Relaxed structures from a DFT study of one Sr atom on free-standing monolayer h-BN with a four-atom hole (one N and its three neighbours)

They can include metastable forms and reference structures, such as a clean host or a free molecule. Learned potentials proposed many of the starting structures, and made any amorphous part.

A slab (B33N35Sr), relaxed in r2SCAN+rVV10:
69
Lattice="14.9964 0 0 -7.4982 12.9873 0 0 0 14" pbc="T T F"
N 4.97 0.04 6.647
N 7.476 0.038 6.634
B 6.221 0.759 6.629
B 8.731 0.76 6.634
N 6.226 2.202 6.625
N 8.726 2.202 6.632
B 7.476 2.921 6.636
N 2.474 0.043 6.692
N 9.982 0.04 6.654
N 12.478 0.043 6.698
B 3.695 0.76 6.67
B 11.257 0.76 6.68
N 3.732 2.206 6.698
N 11.22 2.207 6.713
B 4.975 2.922 6.668
B 9.977 2.922 6.68
N 4.979 4.367 6.702
N 7.476 4.365 6.666
N 9.974 4.367 6.715
B 3.73 5.088 6.749
B 6.227 5.083 6.697
B 8.725 5.083 6.704
N 6.227 6.527 6.738
N 8.725 6.527 6.745
B 7.476 7.244 6.749
N -0.022 8.7 6.738
N 2.48 8.7 6.748
B -1.273 9.423 6.725
B 1.229 9.423 6.723
N -3.777 10.86 6.744
N -1.275 10.863 6.689
N 1.231 10.863 6.689
N 3.733 10.861 6.744
B -2.529 11.591 6.688
B -0.022 11.585 6.668
B 2.485 11.591 6.691
B 2.486 2.917 6.825
B 12.467 2.917 6.837
N -2.526 4.374 6.812
N -0.022 4.376 6.842
N 2.482 4.374 6.798
B -1.276 5.089 6.821
B 1.232 5.089 6.813
B 11.222 5.087 6.763
N -3.771 6.532 6.771
N -1.272 6.536 6.787
N 1.228 6.536 6.779
N 3.727 6.532 6.757
B 4.978 7.245 6.773
B 9.974 7.245 6.784
B -2.523 7.255 6.772
B -0.022 7.257 6.769
B 2.479 7.255 6.762
N -2.524 8.7 6.755
N 4.975 8.687 6.822
N 7.476 8.687 6.794
N 9.978 8.687 6.829
B -3.775 9.421 6.783
B 3.731 9.421 6.778
B -5.046 11.626 6.783
B 5.002 11.626 6.786
B -0.022 2.905 6.912
B 6.232 9.406 6.87
B 8.721 9.406 6.872
N -1.291 2.267 7.03
N 1.247 2.269 7.026
N -6.208 10.811 7.059
N 6.165 10.811 7.061
Sr -0.021 0.064 7.375

A slab (B33N35Sr), relaxed in r2SCAN+rVV10:
69
Lattice="14.9964 0 0 -7.4982 12.9873 0 0 0 14" pbc="T T F"
N 2.495 4.323 6.642
N 4.996 4.331 6.637
B 3.744 5.047 6.631
N 3.747 6.494 6.634
N 6.245 6.495 6.642
B 4.998 7.22 6.636
N 5.001 8.664 6.65
N 1.251 2.161 6.683
N 3.753 2.168 6.694
N 6.247 2.167 6.715
B 2.482 2.859 6.664
B 4.994 2.887 6.676
B 7.491 2.89 6.717
N -0.006 4.324 6.729
N 7.493 4.331 6.688
B 1.251 5.04 6.677
B 6.243 5.053 6.652
B 8.74 5.053 6.72
N -1.25 6.49 6.741
N 1.247 6.49 6.678
N 8.744 6.493 6.724
B 0.001 7.213 6.712
B 2.499 7.214 6.661
B 7.494 7.218 6.687
N 0.001 8.657 6.725
N 2.5 8.661 6.682
N 7.496 8.653 6.711
B 1.251 9.379 6.715
B 3.757 9.383 6.683
B 6.262 9.408 6.675
N 1.251 10.823 6.745
N 3.749 10.829 6.736
N 6.252 10.824 6.689
N 5.004 0.001 6.79
N 7.496 0 6.765
N 9.986 0.003 6.828
B 3.743 0.733 6.81
B 6.246 0.726 6.754
B 8.739 0.727 6.786
N 8.741 2.168 6.757
N 11.236 2.17 6.796
B 0.024 2.843 6.771
B 9.987 2.891 6.761
N 9.99 4.332 6.757
N 12.488 4.336 6.822
B -1.252 5.046 6.77
B 11.237 5.054 6.784
N 11.245 6.494 6.767
B -2.501 7.213 6.761
B 9.992 7.213 6.763
N -2.499 8.656 6.772
N 9.999 8.651 6.804
B -3.754 9.377 6.807
B -1.249 9.378 6.756
B 8.735 9.376 6.832
N -3.745 10.819 6.824
N -1.249 10.821 6.77
B -2.5 11.548 6.8
B -0.001 11.545 6.761
B 2.501 11.547 6.776
B 5.046 11.545 6.776
B 11.237 0.732 6.871
B 12.481 2.888 6.868
B -5.018 11.556 6.892
N -6.202 10.774 7.026
N -4.939 12.973 6.993
N -1.263 2.246 7.052
N 4.926 12.961 7.051
Sr -7.479 12.975 7.369

A slab (B33N35Sr, net moment 2 μB), relaxed in r2SCAN+rVV10:
69
Lattice="14.9964 0 0 -7.4982 12.9873 0 0 0 14" pbc="T T F"
N -0.002 4.342 6.645
B -1.249 5.053 6.648
B 1.245 5.053 6.644
N -1.252 6.497 6.643
N 1.248 6.497 6.64
N -1.247 2.169 6.729
N 1.244 2.17 6.723
B -0.002 2.876 6.694
B 2.49 2.875 6.735
B 12.503 2.875 6.744
N 2.498 4.327 6.675
N 4.996 4.329 6.705
N 7.496 4.331 6.717
N 9.997 4.329 6.715
N 12.495 4.327 6.684
B 3.748 5.053 6.677
B 6.248 5.052 6.693
B 8.745 5.052 6.699
B 11.245 5.053 6.687
N -3.751 6.494 6.669
N 3.747 6.495 6.66
N 6.246 6.492 6.67
N 8.747 6.492 6.675
B -2.503 7.218 6.668
B -0.002 7.219 6.652
B 2.499 7.218 6.662
B 4.998 7.218 6.675
B 7.496 7.219 6.673
B 9.995 7.218 6.682
N -2.501 8.66 6.703
N -0.002 8.661 6.689
N 2.497 8.66 6.699
N 4.997 8.657 6.708
N 7.496 8.651 6.691
N 9.996 8.657 6.713
B -3.756 9.381 6.741
B -1.252 9.382 6.721
B 1.248 9.382 6.72
B 3.752 9.381 6.739
B 6.259 9.394 6.74
B 8.734 9.394 6.74
N 7.496 0.003 6.824
B 6.249 0.727 6.836
B 8.743 0.727 6.84
N 3.748 2.169 6.808
N 6.248 2.169 6.801
N 8.745 2.169 6.807
N 11.245 2.169 6.819
B 4.996 2.886 6.767
B 7.496 2.89 6.772
B 9.997 2.886 6.776
N -3.744 10.821 6.81
N -1.251 10.825 6.778
N 1.247 10.825 6.779
N 3.741 10.821 6.812
B -2.502 11.547 6.831
B -0.002 11.547 6.797
B 2.498 11.547 6.834
N 5.004 0.004 6.881
N 9.989 0.004 6.888
B 3.745 0.729 6.941
N -6.223 10.799 6.851
N 6.219 10.799 6.855
B -5.022 11.546 6.902
B 5.018 11.546 6.907
B 11.248 0.728 6.95
N -4.926 12.955 7.176
N 4.922 12.954 7.186
Sr 7.497 12.979 7.36
